Relaxed surfaces of HfTa2As2Se (P-6m2)

Miller indices refer to the conventional cell with roughly a = 3.5 Å, c = 10.3 Å. A slab's termination, or an adsorbate's site, needn't be the most stable one. Unless it was free, the lattice is the bulk crystal's, which may come from another functional.

A (0001) slab (4 As, 2 Hf, 2 Se and 4 Ta atoms), relaxed in r2SCAN:
12
Lattice="3.4481 0 0 0 5.9722 0 0 0 25.5502" pbc="T T F"
Se 1.724 4.876 7.596
Ta 0 0.1 9.197
Ta 1.724 2.919 9.288
As 0 2.018 10.944
As 1.724 5.002 10.878
Hf 0 0.016 12.785
Hf 1.724 3.002 12.765
As 1.724 5.004 14.606
As 0 2.015 14.672
Ta 0 5.905 16.262
Ta 1.724 3.086 16.353
Se 0 1.89 17.955

A (0001) slab (2 As, 1 Hf, 1 Se and 2 Ta atoms), relaxed in r2SCAN with the first 2 atoms held:
6
Lattice="3.4481 0 0 -1.724 2.9861 0 0 0 23.7995" pbc="T T F"
As 0 1.991 10.918
Hf 0 0 12.775
Se 0 1.991 7.557
Ta 0 0 9.208
As 0 1.991 14.639
Ta 0 0 16.254

A (10-13) slab (20 As, 10 Hf, 10 Se and 20 Ta atoms), relaxed in r2SCAN with the first 24 atoms held:
60
Lattice="3.4481 0 0 0 27.6809 0 0 0 26.3911" pbc="T T F"
As 0 4.049 11.614
As 1.724 17.89 11.614
As 1.724 8.813 11.742
Se 0 13.352 11.678
As 0 22.654 11.742
Se 1.724 27.192 11.678
Ta 0 1.49 12.052
Hf 1.724 6.109 12.057
Ta 0 10.729 12.062
Ta 1.724 15.33 12.052
Hf 0 19.95 12.057
Ta 1.724 24.569 12.062
As 1.724 2.117 13.89
As 0 15.957 13.89
As 0 6.881 14.018
Se 1.724 11.419 13.954
As 1.724 20.721 14.018
Se 0 25.259 13.954
Hf 0 4.176 14.334
Ta 1.724 8.796 14.339
Ta 0 13.398 14.329
Hf 1.724 18.017 14.334
Ta 0 22.636 14.339
Ta 1.724 27.238 14.329
Hf 0 23.322 7.671
As 0 20.717 7.99
As 1.724 6.938 8.221
Se 0 1.213 9.258
Ta 0 5.315 9.328
As 0 10.832 9.288
Se 1.724 15.07 9.252
Ta 1.724 19.192 9.338
As 1.724 24.643 9.289
Hf 0 8.249 9.776
Hf 1.724 21.994 9.811
Ta 1.724 3.077 9.942
Ta 0 16.934 9.942
Ta 1.724 12.55 10.012
Ta 0 26.39 9.983
As 0 0.245 16.094
As 1.724 4.922 16.193
As 1.724 14.015 16.193
As 0 18.782 16.171
Se 0 9.392 16.261
Se 1.724 23.307 16.288
Hf 0 16.123 16.647
Ta 0 25.409 16.627
Hf 1.724 2.273 16.727
Ta 0 6.818 16.724
Ta 1.724 11.508 16.69
Ta 1.724 20.683 16.704
As 0 11.903 18.437
As 1.724 25.871 18.54
Hf 0 0.242 18.638
Ta 1.724 4.859 18.632
Se 1.724 7.383 18.637
Ta 0 18.709 18.601
Se 0 21.232 18.634
As 1.724 16.866 18.719
As 0 2.941 18.892

A (10-12) slab (10 As, 5 Hf, 5 Se and 10 Ta atoms), relaxed in r2SCAN with the first 10 atoms held:
30
Lattice="3.4481 0 0 0 12.1233 0 0 0 27.1308" pbc="T T F"
As 0 5.604 11.786
Hf 1.724 7.71 11.835
Se 1.724 1.158 12.701
Ta 0 3.172 12.697
As 0 8.836 13.616
Ta 1.724 10.777 13.571
As 1.724 4.133 14.385
Hf 0 6.239 14.433
Ta 1.724 1.701 15.296
Se 0 11.81 15.3
Se 1.724 4.315 7.728
As 1.724 7.84 8.027
As 0 11.869 8.226
Ta 1.724 1.627 8.589
Ta 0 6.059 8.897
Hf 0 9.382 9.22
Se 0 2.521 10.18
Ta 1.724 4.427 10.326
Ta 0 0.098 10.892
As 1.724 10.295 11.033
As 1.724 7.374 16.143
Ta 0 9.343 16.2
As 0 2.711 16.897
Hf 1.724 4.85 17.129
Ta 0 0.345 17.916
Se 1.724 10.324 18.063
Ta 1.724 7.764 18.573
As 0 5.918 19.12
Hf 0 3.224 19.389
As 1.724 1.189 19.691

A (10-11) slab (10 As, 5 Hf, 5 Se and 10 Ta atoms), relaxed in r2SCAN with the first 12 atoms held:
30
Lattice="3.4481 0 0 1.724 10.9646 0 0 0 28.9163" pbc="T T F"
As 3.448 7.28 11.785
Ta 3.448 1.765 12.293
As 3.448 10.854 12.797
Ta 3.448 5.134 13.246
Se 1.724 3.178 13.727
Hf 3.448 8.525 14.206
As 1.724 6.467 14.658
Ta 1.724 0.951 15.166
As 1.724 10.041 15.67
Ta 1.724 4.32 16.12
Se 3.448 2.365 16.601
Hf 1.724 7.712 17.08
Se 1.724 4.446 7.865
Ta 3.448 6.389 8.152
As 1.724 8.223 8.541
Hf 3.448 10.121 8.646
Ta 1.724 2.581 9.646
As 3.448 0.727 9.901
Ta 1.724 5.923 10.238
Se 3.448 3.97 10.917
Hf 1.724 9.338 11.289
As 3.448 5.676 17.533
Ta 3.448 0.162 18.062
As 3.448 9.191 18.461
Ta 3.448 3.586 18.999
Se 1.724 1.559 19.647
Hf 3.448 6.898 19.982
As 1.724 4.818 20.469
Ta 3.448 10.157 20.712
As 1.724 8.511 21.493

A (11-20) slab (24 As, 12 Hf, 12 Se and 24 Ta atoms), relaxed in r2SCAN:
72
Lattice="10.5502 0 0 0 11.9445 0 0 0 25.3442" pbc="T T F"
As 2.02 9.914 7.343
As 8.53 9.914 7.343
Se 5.275 1.989 7.467
Se 5.275 9.852 7.509
Hf 0 11.519 7.625
Ta 3.756 11.874 8.06
Ta 6.794 11.874 8.06
As 1.684 1.046 9.018
As 8.866 1.046 9.018
As 1.875 6.918 9.071
Se 5.275 6.92 9.09
As 8.675 6.918 9.071
Hf 0 8.946 9.183
Ta 3.469 8.94 9.277
Ta 7.081 8.94 9.277
Hf 0 2.973 9.529
Ta 3.751 2.41 9.606
Ta 6.8 2.41 9.606
Hf 0 6.07 10.826
Hf 0 0.033 10.947
Ta 3.545 0.042 10.881
Ta 7.005 0.042 10.881
As 1.958 4.035 10.9
As 8.592 4.035 10.9
Se 5.275 4.109 10.929
Ta 3.496 6.147 10.942
Ta 7.054 6.147 10.942
As 1.831 9.976 10.941
As 8.719 9.976 10.941
Se 5.275 9.952 10.971
As 1.844 1.025 12.672
Se 5.275 0.975 12.672
As 8.706 1.025 12.672
Hf 0 3.048 12.672
Ta 3.56 3.008 12.672
Ta 6.99 3.008 12.672
As 1.78 6.972 12.672
Se 5.275 7.023 12.672
As 8.77 6.972 12.672
Ta 3.496 8.934 12.672
Ta 7.054 8.934 12.672
Hf 0 9 12.672
Hf 0 0.033 14.397
As 1.958 4.035 14.444
As 8.592 4.035 14.444
Se 5.275 4.109 14.415
Ta 3.496 6.147 14.402
Ta 7.054 6.147 14.402
As 1.831 9.976 14.403
Se 5.275 9.952 14.373
As 8.719 9.976 14.403
Ta 3.545 0.042 14.463
Ta 7.005 0.042 14.463
Hf 0 6.07 14.518
Ta 3.751 2.41 15.738
Ta 6.8 2.41 15.738
Hf 0 2.973 15.816
Ta 3.469 8.94 16.067
Ta 7.081 8.94 16.067
Hf 0 8.946 16.162
As 1.684 1.046 16.326
As 8.866 1.046 16.326
As 1.875 6.918 16.273
Se 5.275 6.92 16.255
As 8.675 6.918 16.273
Ta 3.756 11.874 17.284
Ta 6.794 11.874 17.284
Hf 0 11.519 17.719
Se 5.275 9.852 17.835
Se 5.275 1.989 17.878
As 2.02 9.914 18.001
As 8.53 9.914 18.001
